Relaxed structures: amorphous SiO2/HfO2 with an oxide layer of 75% Y and 25% Ce

Each slab has the added oxide between SiO2 below and HfO2 above. Learned potentials melted, quenched and relaxed it. DFT then relaxed only its middle, for up to 12 steps.

A slab (Ce2Hf24O109Si24Y6), relaxed in r2SCAN:
165
Lattice="10.5 0 0 0 10.5 0 0 0 29" pbc="T T F"
O 7.371 4.934 5.231
O 4.651 5.591 5.203
O 2.756 3.813 5.439
O 6.246 7.569 5.418
O 1.428 1.684 5.478
O 9.384 2.866 5.473
O 9.777 0.232 5.743
Si 6.162 5.963 5.72
O 4.251 1.66 5.905
Si 10.389 1.69 6.047
Si 3.29 5.213 6.022
O 2.093 6.323 6.034
O 6.211 10.37 6.044
Si 2.782 2.344 6.127
O 6.855 2.518 6.083
Si 8.045 3.649 6.059
O 8.3 8.687 6.191
O 0.492 8.458 6.381
Si 6.706 8.83 6.364
Si 5.757 1.38 6.518
Si 9.676 9.382 6.626
Si 1.117 7.121 7.073
O 6.214 5.723 7.326
O 8.59 4.231 7.499
O 3.717 4.89 7.552
O 10.267 6.33 7.559
O 10.495 1.789 7.678
O 2.528 2.356 7.746
O 6.161 8.542 7.861
O 5.701 1.542 8.131
O 9.468 9.701 8.197
Si 9.78 4.975 8.325
O 2.06 7.514 8.344
O 0.676 4.146 8.363
Si 5.046 5.304 8.357
Si 1.121 2.605 8.52
O 3.624 10.016 8.567
Si 4.895 0.418 9.211
O 4.976 6.75 9.25
Si 2.596 8.852 9.178
O 5.16 4.121 9.447
Si 5.959 8.087 9.364
O 1.271 9.707 9.495
Si 10.175 9.53 9.63
O 9.129 5.53 9.697
O 7.322 7.546 10.017
O 5.665 9.635 9.963
O 1.167 2.109 10.054
O 9.872 8.063 10.239
O 4.472 1.567 10.298
Si 8.735 6.924 10.438
O 9.715 0.238 10.58
O 3.26 8.321 10.552
Si 5.142 3.042 10.68
O 6.721 2.775 10.9
O 9.327 2.798 10.925
Si 10.46 1.605 11.058
O 2.471 6.06 11.85
Si 7.999 2.724 11.868
O 8.655 6.601 12.006
Si 3.135 7.525 11.955
O 4.52 3.596 12.068
O 0.529 1.427 12.559
O 0.027 4.933 12.658
O 4.592 7.473 12.717
O 7.93 4.159 12.772
O 7.955 1.513 12.891
O 2.185 8.385 12.928
Ce 2.169 4.212 13.004
Si 9.035 5.367 13.011
O 10.462 9.378 13.685
Ce 2.017 0.039 13.79
Y 0.429 7.314 13.861
Y 5.894 4.116 13.958
Si 4.801 6.877 14.221
Y 9.25 0.509 14.252
O 2.195 2.663 14.348
O 3.939 5.464 14.348
O 9.03 6.166 14.414
O 6.306 6.392 14.423
O 1.376 5.388 14.839
O 9.736 2.658 14.891
O 3.61 10.27 14.853
O 4.979 2.705 15.076
O 4.117 7.622 15.506
O 0.745 0.474 15.708
O 7.48 3.936 15.844
O 1.318 7.903 15.863
O 7.937 1.182 16.013
Si 8.527 2.713 15.954
Hf 2.641 6.257 16.029
Y 7.72 7.095 16.039
Y 1.079 2.708 16.224
O 9.047 8.966 16.311
O 6.399 8.891 16.609
Y 4.338 9.677 16.822
Hf 4.395 2.778 16.865
O 2.901 4.28 16.951
Hf 0.421 9.412 17.005
O 2.903 1.47 17.103
O 9.314 3.062 17.375
O 9.069 5.947 17.528
O 6.327 6.044 17.526
O 5.702 0.87 17.55
Hf 7.65 10.133 17.552
O 9.626 0.34 17.928
O 5.891 3.455 18.023
Hf 7.66 4.443 18.036
O 2.407 6.499 18.001
O 2.344 9.643 18.113
O 1.058 2.861 18.726
O 0.394 8.235 18.796
O 7.774 8.191 18.847
O 4.421 8.258 18.819
Hf 2.513 4.607 19.043
Hf 2.521 1.232 19.128
Hf 9.701 1.88 19.183
O 3.72 2.943 19.167
Hf 9.437 6.932 19.198
Hf 6.002 7.079 19.158
Hf 6.004 1.859 19.316
Hf 2.47 7.947 19.307
O 7.528 0.453 19.533
O 7.891 2.961 19.452
O 0.734 5.611 19.748
O 4.142 5.69 19.745
O 7.68 5.701 19.745
O 4.287 0.493 19.784
O 0.727 0.559 19.83
O 5.954 1.696 21.349
O 9.463 1.699 21.347
O 9.461 6.95 21.349
O 2.46 1.697 21.355
O 2.46 6.946 21.352
O 5.957 6.947 21.351
O 2.458 4.424 21.545
O 5.955 4.425 21.54
O 9.457 4.427 21.542
O 2.46 9.673 21.543
O 5.956 9.675 21.547
O 9.46 9.679 21.543
Hf 0.711 0.295 21.836
Hf 4.207 0.293 21.84
Hf 7.708 0.292 21.834
Hf 0.707 5.544 21.835
Hf 4.206 5.545 21.836
Hf 7.706 5.544 21.835
Hf 2.457 2.96 22.937
Hf 5.956 2.959 22.93
Hf 9.457 2.958 22.93
Hf 2.458 8.209 22.934
Hf 5.957 8.208 22.935
Hf 9.459 8.211 22.931
O 0.708 1.669 23.306
O 4.209 1.67 23.309
O 7.709 1.669 23.3
O 0.708 6.921 23.303
O 4.207 6.919 23.307
O 7.709 6.92 23.303
O 0.705 4.11 23.36
O 4.207 4.111 23.363
O 7.705 4.109 23.356
O 0.708 9.362 23.361
O 4.206 9.36 23.367
O 7.708 9.36 23.36

A slab (Ce2Hf24O109Si24Y6), relaxed in r2SCAN:
165
Lattice="10.5 0 0 0 10.5 0 0 0 30" pbc="T T F"
O 0.847 8.879 5.411
O 0.932 1.259 5.627
O 0.265 6.257 5.738
O 2.784 7.264 5.754
Si 1.23 7.497 6.181
O 1.045 3.868 6.332
Si 0.783 10.255 6.262
O 8.918 4.305 6.4
O 5.348 8.243 6.364
O 4.71 5.647 6.491
Si 10.377 4.962 6.645
Si 4.135 7.156 6.61
Si 1.398 2.364 6.756
O 9.794 10.191 6.859
O 8.168 1.87 6.982
O 4.761 0.127 7.148
O 2.973 2.084 7.057
O 6.418 3.913 7.178
O 2.071 10.156 7.281
Si 7.937 3.423 7.355
Si 5.804 9.42 7.432
O 7.31 9.97 7.363
Si 8.584 0.428 7.606
Si 3.33 0.616 7.687
Si 5.347 4.935 7.807
O 1.03 7.616 7.811
O 0.608 2.029 8.137
O 10.328 5.417 8.207
O 3.703 7.353 8.169
O 4.253 4.157 8.716
O 5.888 6.121 8.829
O 8.192 3.64 8.929
O 5.713 8.797 8.935
Si 0.256 6.779 8.976
O 9.165 0.664 9.127
Si 4.938 7.411 9.226
O 3.46 0.611 9.294
Si 10.418 1.593 9.533
O 1.631 6.404 9.761
O 9.778 7.38 10.076
O 0.965 0.623 10.333
Si 3.746 3.808 10.263
O 2.562 2.692 10.38
O 9.963 2.792 10.523
Si 8.621 3.725 10.492
Si 2.582 1.074 10.573
O 4.657 7.353 10.798
O 8.767 5.24 11.043
O 4.975 3.106 11.064
O 3.215 5.04 11.183
Si 2.013 6.135 11.306
O 7.512 3.102 11.515
Si 9.761 6.44 11.493
O 6.121 5.347 11.67
O 2.844 0.261 11.909
O 0.585 5.56 11.868
Si 6.11 3.786 11.989
Si 5.611 6.84 12.018
O 2.259 7.513 12.081
Y 1.179 9.281 12.056
O 6.843 7.803 12.281
O 9.653 7.651 12.543
O 4.725 6.69 13.417
O 5.791 3.569 13.565
Y 8.126 8.33 13.902
O 0.517 10.029 13.917
O 5.826 8.813 14.575
Si 5.469 7.227 14.747
O 1.548 4.782 14.84
O 6.913 6.48 14.938
O 3.118 1.306 15.027
O 0.148 2.382 15.11
Si 6.083 3.375 15.143
Ce 4.766 0.103 15.274
Hf 1.262 0.621 15.276
O 6.277 1.765 15.382
O 8.377 10.245 15.392
O 7.555 3.9 15.631
O 9.382 7.181 15.556
Si 0.672 3.805 15.717
O 4.557 7.025 16.07
O 2.385 9.454 16.079
O 4.965 3.983 16.158
Y 3.108 5.298 16.239
Y 8.492 1.78 16.261
Hf 8.239 5.798 16.411
O 9.845 4.326 16.573
Y 9.343 8.984 16.765
O 0.104 0.463 16.952
O 1.63 3.627 17.091
O 5.522 10.13 17.161
O 1.817 6.898 17.256
O 7.551 7.712 17.282
Si 2.223 8.465 17.327
O 7.042 5.385 18.145
Ce 5.725 7.407 18.174
O 0.849 8.883 18.236
O 6.99 2.007 18.292
O 3.518 8.635 18.302
O 9.47 2.187 18.498
Y 5.547 3.804 18.481
O 4.187 5.596 18.47
O 4.232 1.948 18.639
Hf 0.198 3.87 18.579
O 9.551 5.757 18.582
O 8.959 9.64 18.826
Hf 5.71 0.578 18.874
Hf 0.279 0.45 19.038
Hf 0.524 7.074 19.259
O 1.3 2.338 19.432
O 1.436 5.222 19.522
O 5.836 9.14 19.555
O 2.061 0.028 19.958
Hf 8.165 5.516 20.124
Hf 3.048 1.946 20.24
Hf 8.246 2.199 20.179
Hf 3.243 5.716 20.25
O 7.152 7.198 20.171
O 7.014 3.846 20.285
Hf 3.501 9.053 20.277
O 2.058 7.529 20.401
Hf 7.857 9.102 20.358
O 7.112 0.541 20.465
O 4.048 3.835 20.602
O 9.62 3.9 20.579
O 4.422 0.413 20.716
O 9.738 0.608 20.749
O 4.499 7.274 20.728
O 9.672 7.42 20.691
O 3.23 2.145 22.355
O 8.478 2.143 22.351
O 3.225 5.636 22.357
O 8.475 5.636 22.359
O 3.229 9.135 22.358
O 8.477 9.133 22.357
O 5.754 2.138 22.547
O 0.503 2.139 22.552
O 0.501 5.638 22.56
O 5.752 5.637 22.554
O 0.503 9.136 22.555
O 5.753 9.136 22.552
Hf 4.641 0.388 22.841
Hf 9.891 0.388 22.838
Hf 4.637 3.887 22.84
Hf 9.888 3.887 22.844
Hf 4.638 7.385 22.841
Hf 9.888 7.387 22.847
Hf 1.975 2.138 23.939
Hf 7.225 2.138 23.936
Hf 1.974 5.636 23.944
Hf 7.223 5.636 23.942
Hf 1.974 9.136 23.942
Hf 7.223 9.136 23.94
O 3.268 0.39 24.311
O 8.517 0.39 24.305
O 3.266 3.887 24.313
O 8.517 3.886 24.316
O 3.265 7.386 24.312
O 8.515 7.387 24.317
O 0.828 0.388 24.365
O 6.078 0.389 24.365
O 0.826 3.886 24.371
O 6.076 3.886 24.365
O 0.825 7.389 24.375
O 6.075 7.388 24.367
